Relaxed point defects in MgCO3 (R-3c)

Each is one defect in a periodic cell, named by the atoms that it adds and removes. Nearby atoms may have rearranged, and its site needn't be the most stable one. Unless it was free, the lattice is the bulk crystal's, which may come from another functional.

One interstitial Cl atom (C22ClMg22O66, charge -1), loosely relaxed in r2SCAN:
111
Lattice="-2.3182 -1.3384 9.9663 -9.2729 2.6768 -4.9832 2.3182 -9.3689 -4.9832" pbc="T T T"
Mg -6.906 -4.002 -7.485
O -7.615 -5.633 -6.393
O -2.944 -7.796 -6.253
C -6.952 -6.729 -6.289
C -2.322 -6.665 -6.25
O -5.243 -3.74 -6.281
O -7.961 -2.624 -6.328
O -5.67 -6.76 -6.201
Mg -6.971 -1.172 -5.164
Mg -4.697 -5.321 -5.023
O -6.453 -5.405 -4.074
O -8.373 -4.12 -4
O 0.674 -9.125 -3.808
C -4.594 -8.049 -3.78
O -1.253 -8.002 -3.786
C 0.038 -8.007 -3.796
O -3.983 -6.914 -3.773
O 0.688 -6.894 -3.794
O -1.635 -5.118 -3.783
O -8.606 -1.092 -3.808
C -9.24 0.028 -3.783
O -5.863 0.101 -3.823
O -8.589 1.143 -3.792
O -3.578 -4.028 -3.698
C -2.297 -4.012 -3.749
Cl -6.135 -2.688 -3.719
C -7.336 -4.679 -3.457
Mg -6.812 -6.765 -2.553
Mg -2.292 -6.674 -2.558
Mg -9.184 -2.784 -2.548
Mg -6.926 1.352 -2.524
Mg -4.413 -2.584 -2.316
O -7.348 -4.824 -2.194
O -0.616 -6.436 -1.364
O -2.943 -8.241 -1.324
O -5.202 -6.421 -1.252
O -3.233 -5.364 -1.261
C 0.029 -5.32 -1.327
O -0.619 -4.201 -1.281
O -0.938 -1.256 -1.261
O -7.56 -0.19 -1.29
O -2.929 -0.217 -1.269
O -9.928 1.522 -1.29
C -4.525 -5.319 -1.22
O -7.578 -2.407 -1.161
O -2.819 -2.434 -1.172
C -6.918 -1.309 -1.209
O -5.627 -1.3 -1.168
C -2.218 -1.287 -1.225
O -5.105 -4.183 -1.132
O -8.423 -5.59 -0.362
Mg -0.032 -8.062 -0.173
Mg -6.995 -4.12 -0.119
Mg -9.262 -0.005 -0.068
Mg -4.589 -7.981 -0.032
Mg -9.184 -7.883 -0.004
Mg -2.249 -4.021 0.024
Mg -4.584 0.028 -0.015
O -1.687 -7.809 1.122
O 0.649 -9.599 1.199
O -6.193 -7.833 1.237
C -2.292 -6.677 1.192
O -3.582 -6.645 1.22
O -1.625 -5.574 1.222
O -5.894 -2.709 1.225
C -4.61 -2.68 1.236
C -9.266 -2.62 1.246
O -1.256 -2.646 1.217
O -8.63 -1.493 1.22
O -3.979 -1.55 1.225
O -6.237 0.223 1.207
O -8.198 1.269 1.217
O -6.277 -5.595 1.267
O -3.931 -3.777 1.271
O -8.619 -3.715 1.32
C -6.872 -6.738 1.359
O -8.124 -6.832 1.579
Mg -2.337 -9.342 2.388
Mg -6.929 -1.336 2.407
Mg -2.291 -1.339 2.432
Mg -4.619 -5.331 2.478
O -0.828 -9.187 3.628
O -9.909 -1.018 3.646
O -3.349 -0.012 3.639
O -3.355 -7.987 3.698
O -5.3 -6.894 3.733
O -0.706 -6.934 3.701
O -2.958 -5.11 3.712
C -6.921 -3.966 3.696
O -5.629 -3.986 3.744
C -2.287 -4.008 3.693
O -1.001 -4.035 3.666
O -2.92 -2.882 3.711
O -7.546 -2.839 3.664
O -5.286 -1.108 3.687
C -4.639 0.001 3.661
C -9.235 0.079 3.68
O -7.952 0.05 3.674
O -9.859 1.209 3.72
C -0.204 -8.106 3.964
Mg -2.313 -6.638 4.946
Mg -4.612 -2.661 4.948
O -1.288 -5.297 6.188
O -3.983 -4.222 6.217
O -1.658 -2.453 6.197
O -6.213 -2.346 6.248
C -6.897 -1.258 6.18
O -3.6 -1.341 6.157
C -2.309 -1.336 6.179
O -6.256 -0.133 6.158
Mg -2.313 -3.975 7.429

One interstitial Cl atom (C22ClMg22O66, charge +1), loosely relaxed in r2SCAN:
111
Lattice="-2.3182 -1.3384 9.9663 -9.2729 2.6768 -4.9832 2.3182 -9.3689 -4.9832" pbc="T T T"
Mg -6.976 -4.011 -7.544
O -5.268 -3.824 -6.469
C -7.028 -6.715 -6.29
O -5.734 -6.744 -6.345
C -2.292 -6.729 -6.3
O -7.645 -5.588 -6.288
O -2.954 -7.837 -6.242
O -7.978 -2.696 -6.244
Mg -4.644 -5.549 -5.253
Mg -6.989 -1.303 -5.031
O -3.193 -4.489 -4.097
Cl -4.679 -3.546 -3.873
O 0.697 -6.961 -3.796
O -4.017 -6.911 -3.8
O -6.585 -5.23 -3.831
C -7.19 -4.124 -3.783
C -1.979 -4.137 -3.78
O -6.509 -2.968 -3.785
O -8.634 1.12 -3.756
O 0.636 -9.183 -3.737
C 0.021 -8.053 -3.741
C -4.668 -8.028 -3.742
O -1.271 -8.012 -3.705
O -8.45 -4.019 -3.748
O -8.62 -1.112 -3.731
C -9.273 0.004 -3.73
O -5.928 -0.022 -3.732
O -1.264 -5.169 -3.618
O -3.945 -1.022 -3.552
Mg -6.995 -6.732 -2.496
Mg -2.311 -6.698 -2.483
Mg -6.97 1.322 -2.547
Mg -4.555 -2.382 -1.924
O -2.984 -8.246 -1.262
O -5.271 -6.408 -1.313
C -9.247 -5.354 -1.293
O -7.96 -5.346 -1.293
C -4.637 -5.292 -1.264
O -3.345 -5.269 -1.331
O -0.656 -6.466 -1.236
C 0.004 -5.359 -1.23
O -5.28 -4.172 -1.153
O -0.616 -4.229 -1.189
O -7.609 -2.415 -1.249
C -7.037 -1.269 -1.179
C -2.237 -1.304 -1.154
O -0.962 -1.281 -1.228
O -7.701 -0.178 -1.246
O -2.944 -0.23 -1.171
O -9.997 1.55 -1.245
O -2.831 -2.454 -1.09
O -5.749 -1.201 -1.051
Mg -0.077 -8.078 -0.044
Mg -9.247 -8.002 0.012
Mg -4.655 -7.998 -0.032
Mg -6.976 -4.018 0.009
Mg -9.336 0.014 0.015
Mg -2.278 -4.048 0.059
Mg -4.645 0.08 0.108
O 0.593 -9.61 1.229
O -6.331 -7.823 1.194
O -1.715 -7.825 1.222
O -8.239 -6.665 1.188
C -6.951 -6.692 1.185
O -3.628 -6.676 1.187
C -2.34 -6.701 1.229
O -6.282 -5.593 1.166
O -8.621 -3.773 1.206
C -9.252 -2.648 1.225
O -8.601 -1.535 1.237
O -8.274 1.35 1.233
O -1.695 -5.584 1.271
O -3.979 -3.777 1.269
O -5.937 -2.698 1.279
C -4.65 -2.675 1.283
O -1.287 -2.689 1.28
O -4.024 -1.546 1.28
O -6.337 0.235 1.29
Mg -4.63 -5.358 2.442
Mg -2.313 -9.384 2.475
Mg -0.05 -5.305 2.507
Mg -2.354 -1.37 2.498
Mg -6.97 -1.339 2.499
O -5.262 -6.963 3.578
C -6.957 -4.042 3.62
O -0.623 -9.141 3.703
O -3.324 -8.063 3.711
O -0.612 -6.909 3.689
O -5.668 -4.028 3.692
O -7.614 -2.935 3.73
O -9.896 -1.111 3.732
C -9.261 0.013 3.733
O -7.976 0.012 3.732
C -4.679 -0.007 3.738
O -3.392 -0.028 3.726
O -9.911 1.122 3.73
O -2.988 -5.162 3.774
C -2.358 -4.034 3.768
O -1.069 -4.019 3.757
O -3.013 -2.924 3.771
O -5.336 -1.116 3.768
Mg -2.185 -6.746 4.914
Mg -4.681 -2.669 4.988
O -1.262 -5.325 6.214
O -1.702 -2.467 6.246
O -3.649 -1.372 6.231
C -2.359 -1.358 6.229
O -6.349 -0.152 6.23
O -3.964 -4.265 6.304
C -6.955 -1.283 6.283
Mg -2.266 -4.01 7.517

One interstitial Cl atom (C22ClMg22O66, charge +3), loosely relaxed in r2SCAN:
111
Lattice="-2.3182 -1.3384 9.9663 -9.2729 2.6768 -4.9832 2.3182 -9.3689 -4.9832" pbc="T T T"
Mg -6.991 -3.594 -7.527
Cl -6.585 -5.981 -7.251
O -5.408 -6.491 -6.446
O -5.334 -3.768 -6.275
O -2.954 -7.769 -6.237
C -2.307 -6.65 -6.214
O -8.017 -2.643 -6.153
O -7.859 -5.826 -5.667
C -8.02 -7.016 -5.262
Mg -6.946 -1.31 -4.958
Mg -4.558 -5.234 -4.918
O -5.94 -7.985 -3.815
C -4.641 -7.992 -3.781
O -4.005 -6.87 -3.766
O -5.876 -0.017 -3.794
O -8.591 1.13 -3.759
O 0.686 -9.118 -3.714
O -1.251 -8.003 -3.748
C 0.025 -7.996 -3.727
O 0.696 -6.888 -3.711
O -6.306 -5.121 -3.711
O -1.635 -5.107 -3.723
O -8.256 -4.01 -3.679
C -6.961 -4.006 -3.711
O -3.564 -3.974 -3.717
C -2.273 -3.989 -3.728
O -6.316 -2.895 -3.745
O -8.62 -1.103 -3.721
C -9.253 0.014 -3.732
Mg -6.825 1.232 -2.56
Mg -2.336 -6.662 -2.536
Mg -9.271 -2.655 -2.466
Mg -4.622 -2.671 -2.497
Mg -6.788 -6.652 -2.393
O -2.914 -8.244 -1.259
O -0.673 -6.413 -1.314
C -9.241 -5.363 -1.279
O -7.948 -5.368 -1.255
O -5.245 -4.245 -1.256
O -7.593 -2.411 -1.26
C -2.33 -1.354 -1.263
O -1.036 -1.373 -1.305
C -6.932 -1.307 -1.279
O -5.65 -1.309 -1.287
O -7.577 -0.18 -1.281
O -0.991 -9.355 -1.225
O -5.205 -6.477 -1.196
C -4.576 -5.345 -1.225
O -3.294 -5.339 -1.234
C -0.036 -5.298 -1.227
O -0.664 -4.19 -1.194
O -2.978 -2.457 -1.245
O -2.946 -0.221 -1.233
O -10.099 1.342 -0.944
Mg -6.904 -3.961 -0.085
Mg -4.541 -8.063 -0.029
Mg -2.336 -3.991 0.022
Mg -9.151 -0.148 0.01
Mg -4.635 0.026 -0.023
Mg -0.285 -7.712 0.085
O 0.69 -9.707 0.961
O -8.177 -6.748 1.042
C -6.807 -6.719 1.145
O -8.541 -3.743 1.124
O -6.227 -7.832 1.213
O -6.281 -5.582 1.182
O -1.67 -5.596 1.245
O -5.935 -2.668 1.22
C -4.651 -2.66 1.223
C -9.216 -2.647 1.219
O -4.018 -1.533 1.204
O -6.317 0.265 1.221
O -1.761 -7.819 1.34
O -3.651 -6.65 1.275
C -2.375 -6.673 1.302
O -3.987 -3.764 1.258
O -1.27 -2.646 1.259
O -8.591 -1.532 1.281
Mg -2.415 -1.394 2.396
Mg -4.611 -5.312 2.516
Mg -6.909 -1.312 2.483
Mg -2.378 -9.351 2.567
O -0.601 -9.169 3.638
O -9.888 1.129 3.649
O -0.616 -6.933 3.741
O -2.956 -5.131 3.743
C -6.985 -3.993 3.7
O -5.701 -4.022 3.707
O -7.629 -2.882 3.691
O -2.969 -2.904 3.745
O -9.896 -1.101 3.734
O -5.24 -1.117 3.724
C -9.24 0.005 3.696
O -7.954 0.019 3.707
C -4.603 0.001 3.732
O -3.336 -8.007 3.773
O -5.254 -6.865 3.753
C -2.312 -4.018 3.751
O -1.022 -4.031 3.765
Mg -4.682 -2.742 4.93
Mg -2.307 -6.674 4.969
O -3.94 -4.216 6.217
O -6.272 -2.478 6.199
C -2.383 -1.562 6.198
C -6.904 -1.36 6.194
O -6.264 -0.242 6.217
O -1.227 -5.383 6.27
O -1.675 -2.569 6.274
O -3.6 -1.379 6.266
Mg -2.316 -4.092 7.524
Mg -2.33 -1.424 9.773

One interstitial Cl atom (C22ClMg22O66, atomic moments summing to 0.9 μB), loosely relaxed in r2SCAN:
111
Lattice="-2.3182 -1.3384 9.9663 -9.2729 2.6768 -4.9832 2.3182 -9.3689 -4.9832" pbc="T T T"
Mg -6.932 -3.997 -7.491
O -7.626 -5.619 -6.392
O -2.942 -7.802 -6.26
C -6.953 -6.715 -6.319
O -5.666 -6.712 -6.293
C -2.308 -6.679 -6.259
O -5.252 -3.753 -6.304
O -7.963 -2.646 -6.29
Mg -6.982 -1.171 -5.171
Mg -4.636 -5.327 -5.077
O -6.469 -5.368 -4.185
O -8.431 -4.152 -3.87
O 0.663 -9.132 -3.795
C -4.588 -8.041 -3.798
O -1.259 -8.001 -3.78
C 0.031 -8.01 -3.789
O -3.986 -6.902 -3.79
O 0.684 -6.897 -3.799
O -1.646 -5.126 -3.776
O -8.615 -1.102 -3.802
C -9.254 0.016 -3.775
O -5.873 0.083 -3.822
O -8.594 1.124 -3.785
O -3.59 -4.032 -3.697
C -2.305 -4.02 -3.741
Cl -6.159 -2.728 -3.721
C -7.284 -4.604 -3.526
Mg -6.817 -6.842 -2.551
Mg -2.294 -6.685 -2.547
Mg -9.252 -2.685 -2.531
Mg -6.925 1.341 -2.532
O -7.061 -4.862 -2.268
Mg -4.41 -2.606 -2.304
O -2.954 -8.248 -1.309
O -0.618 -6.451 -1.337
O -3.221 -5.381 -1.25
C 0.023 -5.333 -1.305
O -0.617 -4.212 -1.277
O -0.938 -1.269 -1.264
O -7.567 -0.21 -1.293
O -2.922 -0.219 -1.259
O -9.915 1.534 -1.288
O -5.199 -6.429 -1.243
C -4.51 -5.335 -1.194
O -7.585 -2.432 -1.193
O -2.83 -2.431 -1.156
C -6.923 -1.326 -1.222
O -5.634 -1.319 -1.174
C -2.219 -1.294 -1.22
O -5.073 -4.189 -1.07
O -8.233 -5.429 -0.655
Mg -0.058 -8.072 -0.151
Mg -9.263 -0.005 -0.063
Mg -9.224 -7.975 0.005
Mg -4.6 -7.996 -0.015
Mg -6.908 -4.007 0.01
Mg -2.257 -4.024 0.025
Mg -4.586 0.023 -0.013
O 0.659 -9.589 1.243
O -6.257 -7.812 1.227
O -1.699 -7.816 1.152
O -3.599 -6.653 1.231
C -2.309 -6.686 1.208
O -1.643 -5.581 1.228
O -1.268 -2.651 1.231
C -9.267 -2.636 1.234
O -8.624 -1.516 1.214
O -3.966 -1.538 1.241
O -6.241 0.229 1.207
O -8.196 1.279 1.18
C -6.915 -6.705 1.285
O -6.289 -5.58 1.263
O -3.927 -3.766 1.307
O -8.622 -3.74 1.282
O -5.883 -2.685 1.259
C -4.594 -2.665 1.267
O -8.2 -6.743 1.369
Mg -2.323 -9.352 2.429
Mg -6.933 -1.322 2.428
Mg -4.619 -5.333 2.488
Mg -2.296 -1.333 2.455
O -9.917 -1.034 3.639
O -0.768 -9.158 3.711
O -3.341 -8.007 3.703
O -5.278 -6.902 3.713
O -0.715 -6.904 3.669
O -2.963 -5.108 3.732
C -6.931 -3.975 3.691
C -2.304 -4 3.716
O -1.015 -4.018 3.688
O -7.562 -2.851 3.66
O -2.932 -2.876 3.737
O -5.296 -1.113 3.707
O -7.97 0.049 3.675
C -4.647 -0.004 3.68
O -3.356 -0.019 3.661
C -9.254 0.068 3.682
O -9.883 1.192 3.73
O -5.641 -3.993 3.75
C -0.156 -8.042 3.886
Mg -2.33 -6.652 4.959
Mg -4.621 -2.66 4.964
O -1.288 -5.314 6.192
O -3.999 -4.226 6.23
O -1.652 -2.447 6.203
C -6.905 -1.275 6.196
O -3.591 -1.333 6.187
C -2.301 -1.332 6.206
O -6.264 -0.152 6.185
O -6.23 -2.369 6.262
Mg -2.321 -3.988 7.425

One interstitial Cl atom (C22ClMg22O66, charge +2, atomic moments summing to 0.9 μB), loosely relaxed in r2SCAN:
111
Lattice="-2.3182 -1.3384 9.9663 -9.2729 2.6768 -4.9832 2.3182 -9.3689 -4.9832" pbc="T T T"
Mg -6.913 -3.783 -7.593
Cl -6.459 -6.223 -7.234
O -5.311 -3.802 -6.274
O -7.985 -2.679 -6.251
O -2.914 -7.791 -6.238
O -5.361 -6.663 -6.223
C -2.29 -6.66 -6.208
O -7.999 -5.755 -5.535
C -8.1 -6.933 -5.187
Mg -6.949 -1.329 -4.991
Mg -4.576 -5.266 -4.911
O -8.555 1.066 -3.879
C -4.634 -8.007 -3.763
O -6.291 -2.873 -3.753
O -3.956 -1.13 -3.753
C -9.241 -0.018 -3.781
O -5.884 -0.015 -3.803
O 0.723 -9.121 -3.677
O -1.235 -8.032 -3.738
C 0.045 -8.008 -3.717
O -3.992 -6.889 -3.741
O 0.697 -6.896 -3.736
O -6.316 -5.094 -3.697
O -1.641 -5.118 -3.725
C -6.958 -3.974 -3.706
O -3.573 -3.989 -3.712
C -2.283 -4.001 -3.727
O -8.25 -3.939 -3.67
O -8.63 -1.15 -3.749
Mg -6.804 1.278 -2.574
Mg -2.333 -6.681 -2.53
Mg -4.618 -2.661 -2.495
Mg -6.821 -6.65 -2.42
Mg -9.27 -2.634 -2.449
O -0.671 -6.413 -1.351
O -7.954 -5.301 -1.368
C -9.241 -5.332 -1.323
C -0.001 -5.314 -1.285
O -5.235 -4.224 -1.255
O -1.016 -1.363 -1.279
C -6.934 -1.296 -1.28
O -5.649 -1.296 -1.282
O -7.585 -0.175 -1.303
O -1.04 -9.349 -1.208
O -2.959 -8.239 -1.244
O -5.225 -6.457 -1.216
C -4.583 -5.334 -1.232
O -3.299 -5.341 -1.234
O -0.625 -4.199 -1.212
O -2.957 -2.458 -1.243
O -7.587 -2.404 -1.247
C -2.307 -1.352 -1.245
O -2.933 -0.224 -1.21
Mg -6.906 -3.965 -0.069
Mg -4.598 -8.049 -0.016
Mg -2.316 -3.999 0.014
Mg -9.178 -0.105 0.01
Mg -4.623 0.015 -0.009
Mg -0.321 -7.616 0.132
O -8.127 -6.564 0.799
O 0.668 -9.716 1.098
C -6.847 -6.627 1.053
O -6.279 -7.77 1.184
O -1.667 -5.619 1.222
O -6.222 -5.522 1.181
O -8.559 -3.747 1.15
O -5.912 -2.66 1.225
C -4.626 -2.659 1.232
C -9.23 -2.648 1.214
O -3.989 -1.533 1.225
O -6.311 0.248 1.219
O -8.248 1.37 1.201
C -2.396 -6.683 1.306
O -3.668 -6.646 1.28
O -3.967 -3.765 1.257
O -1.261 -2.658 1.259
O -8.595 -1.532 1.256
O -1.791 -7.831 1.36
Mg -2.38 -1.375 2.442
Mg -4.636 -5.319 2.513
Mg -6.92 -1.331 2.48
Mg -2.375 -9.366 2.573
O -0.591 -9.145 3.62
O -9.884 1.109 3.616
O -0.632 -6.909 3.731
O -2.952 -5.136 3.731
C -6.977 -4.019 3.709
O -5.69 -4.033 3.727
C -2.325 -4.013 3.743
O -7.618 -2.907 3.697
O -2.994 -2.909 3.74
O -9.879 -1.124 3.689
O -5.28 -1.117 3.74
C -9.235 -0.01 3.671
O -7.949 0.005 3.704
C -4.643 0.004 3.749
O -3.318 -8.004 3.778
O -5.246 -6.883 3.764
O -1.033 -4.003 3.751
O -0.927 -1.276 4.118
Mg -4.683 -2.731 4.941
Mg -2.299 -6.675 4.974
O -1.242 -5.361 6.229
O -3.954 -4.227 6.221
C -2.389 -1.553 6.246
C -6.915 -1.354 6.199
O -6.28 -0.232 6.228
O -1.702 -2.583 6.281
O -3.619 -1.398 6.288
Mg -2.312 -4.091 7.513
Mg -2.279 -1.374 9.8
